Relaxed surfaces of O9Ti4Na2 (P-1)

Miller indices refer to the conventional cell with roughly a = 5.2 Å, b = 5.2 Å, c = 7.6 Å, alpha = 103.1°, beta = 83.5°, gamma = 120.0°. A slab's termination, or an adsorbate's site, needn't be the most stable one. Unless it was free, the lattice is the bulk crystal's, which may come from another functional.

A (101) slab (6 Na, 27 O and 12 Ti atoms), relaxed in r2SCAN+rVV10:
45
Lattice="5.3433 0 0 1.0668 8.7457 0 0 0 24.8441" pbc="T T F"
O 1.515 1.062 7.224
Na 4.865 2.112 7.623
O 1.609 7.136 7.69
O 0.587 4.515 7.767
Ti 3.01 8.439 8.115
Ti 2.024 5.442 8.337
O 3.232 4.002 8.471
O 3.695 0.32 8.657
O 4.028 6.477 8.765
Ti 4.73 4.768 9.21
Na 2.1 2.253 9.403
Ti 5.797 7.79 9.394
O 2.046 8.727 9.672
O 5.349 3.022 9.923
O 1.149 5.769 9.915
O 5.305 7.661 11.14
O 4.321 4.926 11.264
O 3.184 2.191 11.425
Ti 4.823 3.033 11.633
Na 3.256 8.563 11.589
Ti 5.947 5.992 11.908
O 0.566 1.72 12.375
O 1.376 4.244 12.422
O 2.187 6.768 12.469
Ti 2.149 2.496 12.937
Ti 3.273 5.455 13.211
Na 5.907 8.672 13.255
O 4.912 6.297 13.419
O 3.775 3.562 13.58
O 2.791 0.827 13.704
O 1.604 2.72 14.929
O 2.747 5.467 14.921
O 1.773 8.507 15.172
Na 5.996 6.236 15.441
Ti 2.299 0.698 15.45
Ti 3.366 3.72 15.634
O 4.068 2.012 16.08
O 4.401 8.169 16.187
O 4.864 4.486 16.374
Ti 0.729 3.046 16.507
Ti 5.087 0.049 16.729
O 2.165 3.973 17.077
O 1.144 1.353 17.154
Na 3.231 6.377 17.221
O 1.238 7.426 17.62

A (1-11) slab (6 Na, 27 O and 12 Ti atoms), relaxed in r2SCAN+rVV10:
45
Lattice="5.1954 0 0 1.987 8.2056 0 0 0 26.9104" pbc="T T F"
O 3.922 1.379 7.252
Na 0.674 2.421 7.774
O 6.456 6.818 8.29
Ti 3.409 0.258 8.377
O 1.582 0.551 8.773
O 1.991 4.182 8.759
Ti 5.797 5.353 9.31
O 4.025 6.151 9.504
O 4.768 3.743 9.559
Ti 2.599 7.543 9.709
O 4.336 0.557 9.936
Ti 3.165 4.377 10.142
O 1.649 5.8 10.724
Na 5.675 2.145 10.929
O 2.533 3.028 11.273
O 3.055 7.866 11.499
Na 3.121 0.626 11.888
O 3.78 5.077 12.224
Ti 2.422 6.514 12.588
O 4.526 2.279 12.852
Ti 2.939 3.422 13.058
O 5.939 7.097 13.118
O 1.368 4.543 13.455
O 1.994 1.988 13.792
Ti 4.993 5.664 13.853
O 3.406 6.807 14.058
Ti 5.51 2.572 14.323
O 4.152 4.009 14.686
Na 2.824 0.254 15.023
O 4.877 1.22 15.412
O 5.399 6.058 15.637
Na 2.258 6.941 15.982
O 1.088 3.286 16.186
Ti 4.767 4.709 16.768
O 1.609 0.324 16.974
Ti 5.333 1.543 17.202
O 3.907 2.935 17.406
O 3.164 5.343 17.351
Ti 2.135 3.733 17.6
O 4.364 0.329 18.138
O 5.941 4.904 18.151
Ti 2.536 0.622 18.533
O 1.476 2.267 18.62
Na 2.063 6.665 19.136
O 4.011 7.707 19.659

A (2-10) slab (20 Na, 90 O and 40 Ti atoms), relaxed in r2SCAN+rVV10 with the first 56 atoms held:
150
Lattice="9.2601 0 0 -2.7058 15.0193 0 0 0 27.3639" pbc="T T F"
Ti 6.344 5.777 11.384
Ti 0.109 6.047 11.435
Ti 4.991 13.287 11.384
Ti -1.244 13.557 11.435
O 4.845 1.864 11.613
O 3.492 9.374 11.613
O 7.742 1.941 12.009
O 2.144 1.974 11.973
O 0.791 9.484 11.973
O 6.389 9.45 12.009
O -1.185 7.145 12.428
O 1.59 7.136 12.415
O 5.301 7.154 12.441
O 0.238 14.645 12.415
O -2.537 14.654 12.428
O 3.948 14.663 12.441
O 0.502 4.839 12.847
O -0.851 12.349 12.847
O 6.1 4.806 12.882
O 4.747 12.315 12.882
O 3.399 4.916 13.243
O 2.046 12.425 13.243
Ti 8.135 0.733 13.42
Ti 6.782 8.242 13.42
Ti 1.9 1.002 13.472
Ti 0.547 8.512 13.472
Na 5.009 2.841 13.653
Na 7.949 3.756 13.711
Na 3.656 10.351 13.653
Na 6.596 11.266 13.711
Ti 1.798 5.595 13.892
Ti 4.823 5.865 13.944
Ti 0.445 13.104 13.892
Ti 3.471 13.374 13.944
O 0.299 1.682 14.121
O -1.054 9.191 14.121
O 3.196 1.758 14.517
O 6.858 1.792 14.482
O 1.843 9.268 14.517
O 5.505 9.301 14.482
O 0.755 6.971 14.949
O 3.53 6.962 14.936
O 6.305 6.953 14.923
O -0.598 14.481 14.949
O 2.177 14.472 14.936
O 4.952 14.463 14.923
O 1.555 4.623 15.391
O 5.216 4.657 15.355
O 0.202 12.133 15.391
O 3.863 12.166 15.355
O 8.114 4.733 15.751
O 6.761 12.243 15.751
Ti 3.589 0.55 15.929
Ti 2.236 8.06 15.929
Ti 6.614 0.82 15.98
Ti 5.261 8.33 15.98
O 6.681 0.102 7.537
O 5.86 3.993 7.569
O 5.722 6.908 7.568
O 1.271 7.226 7.646
O 0.192 14.932 7.665
O 4.772 12.375 7.796
Na 4.943 1.797 7.92
O 3.227 5.116 8.054
O -2.501 14.769 8.053
O -1.269 9.054 8.184
O 2.054 12.749 8.175
Ti 5.051 5.28 8.287
Na 6.879 12.54 8.401
Ti 8.012 0.82 8.501
Ti 1.581 0.92 8.53
Na 3.467 10.64 8.462
O 0.154 2.19 8.584
Ti 6.368 8.234 8.56
Ti 0.438 8.5 8.58
Ti 3.753 13.464 8.577
Na 7.877 3.943 8.668
Ti 2.121 6.161 8.977
Ti 0.826 13.778 8.985
O 5.174 9.401 9.3
O 2.985 2.075 9.398
O 1.646 9.603 9.378
O 6.795 2.075 9.468
O 1.967 14.857 9.949
O 3.19 7.268 9.996
O 4.855 14.76 9.981
O 0.406 7.485 10.083
O -0.046 12.58 10.142
O -0.85 14.961 10.097
O 5.229 5.037 10.17
O 1.34 5.08 10.222
O 6.454 7.435 10.162
O 3.793 12.487 10.321
O 7.964 5.099 10.716
O 6.618 12.583 10.735
Ti 3.366 1.07 10.864
Na 0.32 2.982 10.945
Ti 6.434 1.171 10.964
Ti 2.041 8.482 10.964
Ti 5.106 8.647 11.036
Na 3.339 4.007 11.058
Na -1.082 10.593 11.062
Na 1.877 11.574 11.106
Na 0.36 2.59 16.306
Na -0.885 10.042 16.258
Na 2.074 11.023 16.302
Ti 5.147 12.97 16.328
Na 3.378 3.616 16.418
Ti 6.524 5.426 16.4
Ti -1.049 13.135 16.4
Ti 0.332 5.527 16.5
O 4.995 1.499 16.648
O 3.634 9.033 16.629
O 6.459 9.13 17.043
O 2.358 1.518 17.142
O 7.73 1.56 17.194
O 1.038 9.037 17.222
O 3.799 14.181 17.202
O 1.842 6.656 17.267
O 0.586 14.131 17.281
O -0.974 6.76 17.415
O 5.398 6.857 17.383
O -2.197 14.349 17.368
O 6.163 4.522 17.896
O 0.713 4.522 17.966
O -0.654 12.013 17.986
O 5.078 12.215 18.064
Ti 1.577 0.436 18.387
Ti 0.167 7.838 18.379
Na 5.082 2.654 18.696
O 3.544 4.407 18.78
Ti 2.117 5.678 18.834
Ti 6.499 8.152 18.787
Ti 0.555 13.117 18.783
Ti 3.884 13.382 18.804
Ti 4.946 5.777 18.863
Na 6.786 10.976 18.902
Na 3.373 9.076 18.963
Ti 7.907 1.317 19.076
O -1.062 8.867 19.189
O 2.262 12.562 19.18
O 0.471 1.481 19.31
O 3.493 6.847 19.311
Na 8.015 4.8 19.444
O 5.48 9.242 19.568
O 0.801 6.685 19.699
O -0.279 14.39 19.718
O 7.098 2.604 19.795
O 6.277 6.495 19.827
O 4.53 14.708 19.795
